Relaxed structures: C2/c Y2MoO6(100) on Fm-3m HgF2(100)

1 cell of Y2MoO6(100) on 4 of HgF2(100), with [001] along [001]; the film is strained by +3.8% and +0.9% in the plane and −1.4% along its normal. The learned potential PET-MAD placed the film on the substrate, for up to three pairs of terminations. DFT then relaxed up to 6 Å on each side of the interface, with the rest of the substrate held and the rest of the film rigid, and the same atoms of each slab alone.

The interface (64 F, 32 Hg, 12 Mo, 72 O and 24 Y atoms), relaxed in r2SCAN+rVV10:
204
Lattice="3.9174 3.9174 0 -7.8347 7.8347 0 0 0 60.48" pbc="T T F"
F -1.977 4.427 7.867
F 1.94 4.427 7.867
F -5.895 8.344 7.867
F -1.977 8.344 7.867
Hg -1.966 2.237 8.994
Hg 1.951 2.237 8.994
Hg -5.883 6.154 8.994
Hg -1.966 6.154 8.994
F -0.007 1.932 10.418
F -3.925 5.849 10.418
F -0.007 5.849 10.418
F -3.925 9.766 10.418
F -1.964 3.822 10.466
F 1.953 3.822 10.466
F -5.882 7.74 10.466
F -1.964 7.74 10.466
Hg -0.002 3.913 11.819
Hg -3.919 7.831 11.819
Hg -0.002 7.831 11.819
Hg -3.919 11.748 11.819
F 0 1.959 13.2
F -1.959 3.917 13.2
F 1.959 3.917 13.2
F -3.917 5.876 13.2
F 0 5.876 13.2
F -5.876 7.835 13.2
F -1.959 7.835 13.2
F -3.917 9.793 13.2
Hg -1.959 1.959 14.586
Hg 1.959 1.959 14.586
Hg -5.876 5.876 14.586
Hg -1.959 5.876 14.586
F 0 1.959 15.971
F -1.959 3.917 15.971
F 1.959 3.917 15.971
F -3.917 5.876 15.971
F 0 5.876 15.971
F -5.876 7.835 15.971
F -1.959 7.835 15.971
F -3.917 9.793 15.971
Hg 0 0 17.355
Hg -3.917 3.917 17.355
Hg 0 3.917 17.355
Hg -3.917 7.835 17.355
F 0 1.959 18.741
F -1.959 3.917 18.741
F 1.959 3.917 18.741
F -3.917 5.876 18.741
F 0 5.876 18.741
F -5.876 7.835 18.741
F -1.959 7.835 18.741
F -3.917 9.793 18.741
Hg -1.959 1.959 20.125
Hg 1.959 1.959 20.125
Hg -5.876 5.876 20.125
Hg -1.959 5.876 20.125
F 0 1.959 21.511
F -1.959 3.917 21.511
F 1.959 3.917 21.511
F -3.917 5.876 21.511
F 0 5.876 21.511
F -5.876 7.835 21.511
F -1.959 7.835 21.511
F -3.917 9.793 21.511
Hg 0 0 22.896
Hg -3.917 3.917 22.896
Hg 0 3.917 22.896
Hg -3.917 7.835 22.896
F 1.983 3.877 24.228
F -3.943 5.898 24.222
F -0.016 1.965 24.266
F -1.964 3.938 24.263
F 0.007 5.859 24.25
F -1.953 7.823 24.262
F -5.888 7.862 24.301
F -3.874 9.788 24.324
Hg -1.982 5.883 25.623
Hg 1.959 5.864 25.619
Hg -5.848 9.751 25.669
Hg -1.981 9.814 25.664
F 1.987 3.826 26.892
F -4.023 5.874 26.918
F -0.051 1.842 27.013
F -1.94 3.955 26.999
F 0.019 5.889 26.987
F -2.085 7.773 27.024
F -5.731 7.944 27.177
F -3.761 9.925 27.217
Hg 0.118 3.831 28.218
Hg -0.091 7.914 28.244
Hg -7.714 7.806 28.59
Hg -3.916 7.888 28.598
F -3.228 5.816 29.423
F 1.943 4.466 29.458
F -1.521 3.864 29.744
F 0.041 6.217 29.733
O 0.377 1.818 29.97
O -5.977 6.876 30.001
O -1.963 8.135 29.966
O -4.789 9.57 30.013
Y -1.881 2.096 31.118
Y -1.722 5.861 31.121
Mo 1.75 1.928 31.204
Mo -1.876 9.504 31.198
O -4.204 5.964 31.949
O 2.132 3.513 31.959
O -2.022 4.047 32.304
O 0.228 5.713 32.304
O -5.711 8.434 32.365
O -3.213 9.864 32.357
O -0.099 1.947 32.465
O -1.862 7.644 32.465
Y 0.009 0.039 33.583
Y -3.769 7.749 33.577
Y -0.082 3.972 33.657
Y 0.157 7.651 33.658
O 1.995 4.069 34.698
O -3.658 5.818 34.694
O -5.915 7.202 34.829
O -4.45 9.647 34.824
O -1.809 3.674 35.046
O -0.141 5.924 35.047
O 0.48 1.867 35.173
O -1.939 8.224 35.17
Mo 2.067 2.22 35.959
Mo -5.496 5.887 35.961
Y -1.953 5.601 36.192
Y 1.79 5.782 36.191
O 2.485 3.576 37.113
O -4.125 6.285 37.12
O -5.669 8.767 37.209
O -2.875 9.903 37.209
O -2.796 3.804 37.636
O -0.006 4.934 37.639
O -0.325 2.294 37.727
O -1.543 7.422 37.726
Y -7.465 7.923 38.654
Y -3.72 8.103 38.652
Mo 0.096 3.645 38.89
Mo -0.174 7.821 38.88
O 1.688 4.047 39.655
O -3.689 5.477 39.668
O -5.528 7.759 39.83
O -3.882 10.036 39.831
O -1.219 4.033 40.034
O 0.223 6.523 40.036
O 0.206 1.799 40.127
O -2.02 7.926 40.13
Y -1.727 1.917 41.236
Y -5.863 6.047 41.24
Y -1.905 5.999 41.238
Y -5.597 9.7 41.237
O 2.3 3.903 42.346
O -3.832 6.123 42.345
O -2.413 3.879 42.444
O 0.061 5.313 42.442
O -5.938 7.992 42.647
O -3.664 9.631 42.645
O 0.053 2.439 42.81
O -1.396 7.79 42.818
Mo 0.464 4.012 43.593
Mo -3.724 4.263 43.591
Y -4.002 7.825 43.823
Y -3.827 11.562 43.824
O -3.307 5.619 44.745
O -0.832 4.111 44.84
O 1.835 4.41 44.752
O 0.291 6.893 44.841
O -5.798 6.977 45.271
O -4.67 9.764 45.268
O 0.5 1.63 45.358
O -2.2 8.254 45.359
Y -1.677 2.311 46.284
Y -1.504 6.048 46.286
Mo 1.869 2.029 46.511
Mo -1.779 9.605 46.522
O 2.272 3.602 47.3
O -4.104 6.09 47.287
O -1.824 4.23 47.485
O 0.418 5.903 47.482
O -5.556 8.547 47.654
O -3.095 10.013 47.664
O 0.043 2.134 47.781
O -1.669 7.785 47.776
Y 0.136 4.158 48.849
Y -3.568 3.947 48.85
Y -7.587 7.989 48.91
Y -3.659 7.978 48.903
O 2.186 4.343 49.771
O -3.388 6.001 49.77
O -5.645 7.36 50.163
O -4.292 9.918 50.163
O -1.594 3.957 50.4
O 0.146 6.135 50.399
O 0.544 2.009 50.601
O -1.8 8.275 50.596
Y -1.745 1.91 51.191
Y -1.901 5.985 51.188
Mo 2.193 2.353 51.384
Mo -5.374 6.005 51.38
O 2.113 3.847 52.376
O -3.881 5.927 52.374
O -5.482 8.96 52.527
O -2.688 10.08 52.521

The strained slab of C2/c Y2MoO6(100) alone (12 Mo, 72 O and 24 Y atoms), relaxed in r2SCAN+rVV10:
108
Lattice="3.9174 3.9174 0 -7.8347 7.8347 0 0 0 35.84" pbc="T T F"
O -6.014 6.768 6.646
O -4.875 9.548 6.649
O 0.243 1.992 6.812
O -1.817 7.969 6.812
Mo 1.74 1.9 7.797
Mo -1.907 9.467 7.795
Y -1.723 1.935 7.993
Y -1.871 6.001 7.992
O 2.1 3.551 8.57
O -4.173 5.91 8.568
O -2.026 3.956 8.778
O 0.148 5.699 8.78
O -5.828 8.379 9.01
O -3.262 9.734 9.01
O -0.235 1.909 9.416
O -1.897 7.49 9.415
Y -3.896 7.742 10.249
Y -0.057 3.966 10.327
Y 0.159 7.666 10.326
Y -3.901 11.663 10.256
O 1.966 4.036 11.381
O -3.683 5.778 11.378
O -5.924 7.187 11.496
O -4.456 9.628 11.492
O -1.811 3.675 11.68
O -0.131 5.914 11.682
O 0.469 1.847 11.935
O -1.949 8.204 11.931
Mo 2.066 2.21 12.645
Mo -5.498 5.876 12.647
Y -1.954 5.591 12.878
Y 1.789 5.771 12.877
O 2.484 3.565 13.799
O -4.126 6.274 13.806
O -5.67 8.757 13.895
O -2.876 9.893 13.895
O -2.797 3.793 14.322
O -0.007 4.923 14.325
O -0.327 2.284 14.414
O -1.544 7.411 14.412
Y -7.466 7.912 15.34
Y -3.722 8.092 15.338
Mo 0.094 3.635 15.576
Mo -0.175 7.81 15.566
O 1.687 4.037 16.341
O -3.69 5.466 16.354
O -5.529 7.748 16.516
O -3.884 10.026 16.518
O -1.22 4.022 16.721
O 0.222 6.513 16.723
O 0.204 1.789 16.813
O -2.022 7.915 16.817
Y -1.728 1.907 17.922
Y -5.864 6.037 17.926
Y -1.906 5.988 17.925
Y -5.598 9.69 17.923
O 2.299 3.893 19.032
O -3.833 6.113 19.031
O -2.414 3.868 19.13
O 0.059 5.302 19.129
O -5.939 7.981 19.333
O -3.666 9.621 19.332
O 0.052 2.429 19.496
O -1.397 7.78 19.504
Mo 0.463 4.002 20.279
Mo -3.726 4.253 20.277
Y -4.003 7.814 20.509
Y -3.829 11.551 20.51
O 1.834 4.4 21.438
O -3.308 5.608 21.431
O -0.833 4.101 21.527
O 0.29 6.882 21.527
O 0.499 1.62 22.044
O -5.799 6.966 21.957
O -2.201 8.244 22.046
O -4.671 9.754 21.954
Y -1.679 2.301 22.97
Y -1.506 6.038 22.972
Mo 1.867 2.018 23.198
Mo -1.78 9.595 23.208
O 2.27 3.592 23.986
O -4.105 6.08 23.973
O -1.826 4.22 24.171
O 0.417 5.892 24.168
O -5.558 8.537 24.34
O -3.097 10.003 24.351
O 0.042 2.124 24.467
O -1.67 7.775 24.462
Y -3.569 3.937 25.537
Y 0.135 4.148 25.535
Y -7.589 7.979 25.596
Y -3.66 7.968 25.589
O 2.185 4.332 26.457
O -3.389 5.991 26.456
O -5.646 7.35 26.85
O -4.293 9.908 26.849
O -1.596 3.947 27.086
O 0.144 6.125 27.086
O 0.543 1.998 27.287
O -1.801 8.264 27.282
Y -1.746 1.9 27.877
Y -1.902 5.974 27.874
Mo 2.192 2.343 28.07
Mo -5.375 5.995 28.067
O 2.112 3.837 29.063
O -3.882 5.917 29.061
O -5.483 8.95 29.213
O -2.689 10.069 29.207
